Relaxed structures: AgRhF5

One point defect at a time was put into AgRhF5: F vacancy (site 1 of 3); F vacancy (site 2 of 3). The perfect cell has 28 atoms. Its lattice was held, and the atoms relaxed.

A neutral F vacancy (site 1 of 3) in AgRhF5 (C2/c), 28-atom cell, spin-polarized, relaxed in r2SCAN:
{"group": "C2", "cell": {"a": 13.25, "b": 7.729, "c": 7.642, "beta": 94.53}, "sites": [["Ag", "4c", 0.1274, 0.6199, 0.5778], ["Ag", "4c", 0.1485, 0.1529, 0.1079], ["F", "2b", 0, 0.0343, 0.5], ["F", "4c", 0.0215, 0.7012, 0.3003], ["F", "4c", 0.0711, 0.4062, 0.151], ["F", "4c", 0.0802, 0.1696, 0.8212], ["F", "4c", 0.1036, 0.8763, 0.0359], ["F", "4c", 0.1127, 0.3411, 0.5144], ["F", "4c", 0.1618, 0.5758, 0.9002], ["F", "4c", 0.1669, 0.8842, 0.6843], ["F", "4c", 0.1941, 0.0593, 0.3895], ["F", "4c", 0.2265, 0.6739, 0.2935], ["Rh", "4c", 0.0849, 0.6418, 0.0918], ["Rh", "4c", 0.1365, 0.1143, 0.6074]]}

A neutral F vacancy (site 1 of 3) in AgRhF5 (C2/c), 28-atom cell, spin-polarized, relaxed in PBEsol:
{"group": "C2", "cell": {"a": 13.231, "b": 7.736, "c": 7.642, "beta": 94.84}, "sites": [["Ag", "4c", 0.1247, 0.1399, 0.1117], ["Ag", "4c", 0.1288, 0.6227, 0.5921], ["F", "2b", 0, 0.0438, 0.5], ["F", "4c", 0.0226, 0.6974, 0.3029], ["F", "4c", 0.0705, 0.4012, 0.1587], ["F", "4c", 0.0781, 0.1664, 0.822], ["F", "4c", 0.1042, 0.8704, 0.0314], ["F", "4c", 0.1125, 0.3509, 0.5232], ["F", "4c", 0.1606, 0.5711, 0.9032], ["F", "4c", 0.1669, 0.887, 0.6763], ["F", "4c", 0.1941, 0.0745, 0.3855], ["F", "4c", 0.226, 0.6749, 0.2967], ["Rh", "4c", 0.0816, 0.6357, 0.09], ["Rh", "4c", 0.1369, 0.1198, 0.6065]]}

A neutral F vacancy (site 2 of 3) in AgRhF5 (C2/c), 28-atom cell, spin-polarized, relaxed in r2SCAN:
27
Lattice="7.642 0 -0.0577 -0.573 -3.8643 -6.6003 -0.573 3.8643 -6.6003" pbc="T T T"
F 4.366 -0.251 -12.319
F 1.889 0.76 -11.548
F -0.52 -0.486 -10.817
Ag 4.938 -0.007 -9.984
Rh 1.142 -0.041 -9.89
F 0.505 1.685 -9.529
F 2.819 0.351 -8.959
F 0.421 -0.779 -8.193
F 5.499 0.319 -7.681
F 3.8 -2.044 -7.064
F 0.087 1.747 -6.858
Ag 7.062 3.819 -6.682
Rh 3.244 -3.823 -6.615
Rh -0.551 -0.035 -6.603
Ag 3.225 0.041 -6.643
F 6.479 -1.816 -6.37
F 2.729 2.125 -6.044
F 1.042 -0.364 -5.553
F 6.105 0.707 -5.103
F 3.681 -0.401 -4.275
F 6.053 -1.733 -3.639
Rh 5.356 0.031 -3.391
Ag 1.56 0.042 -3.269
F 4.637 1.811 -3.202
F 7.021 0.499 -2.507
F 4.601 -0.687 -1.687
F 2.125 0.324 -0.952

A neutral F vacancy (site 2 of 3) in AgRhF5 (C2/c), 28-atom cell, spin-polarized, relaxed in PBEsol:
27
Lattice="7.642 0 -0.0371 -0.5907 -3.8681 -6.5893 -0.5907 3.8681 -6.5893" pbc="T T T"
F 4.313 -0.214 -12.252
F 1.785 0.732 -11.558
F -0.574 -0.491 -10.77
Rh 1.089 -0.038 -9.875
Ag 4.905 0.008 -9.933
F 0.485 1.712 -9.56
F 2.768 0.337 -8.976
F 0.403 -0.756 -8.171
F 5.445 0.251 -7.636
F 3.747 -2.046 -7.034
F -0.002 1.773 -6.9
Rh 3.229 -3.836 -6.596
Rh -0.575 -0.03 -6.592
Ag 3.223 0.037 -6.608
Ag 7.047 3.833 -6.636
F 6.505 -1.831 -6.31
F 2.73 2.113 -6.052
F 1.048 -0.287 -5.558
F 6.078 0.697 -5.079
F 3.666 -0.37 -4.193
F 6.034 -1.745 -3.623
Rh 5.372 0.033 -3.354
Ag 1.553 0.02 -3.273
F 4.69 1.823 -3.144
F 7.066 0.473 -2.509
F 4.671 -0.68 -1.637
F 2.145 0.277 -0.979
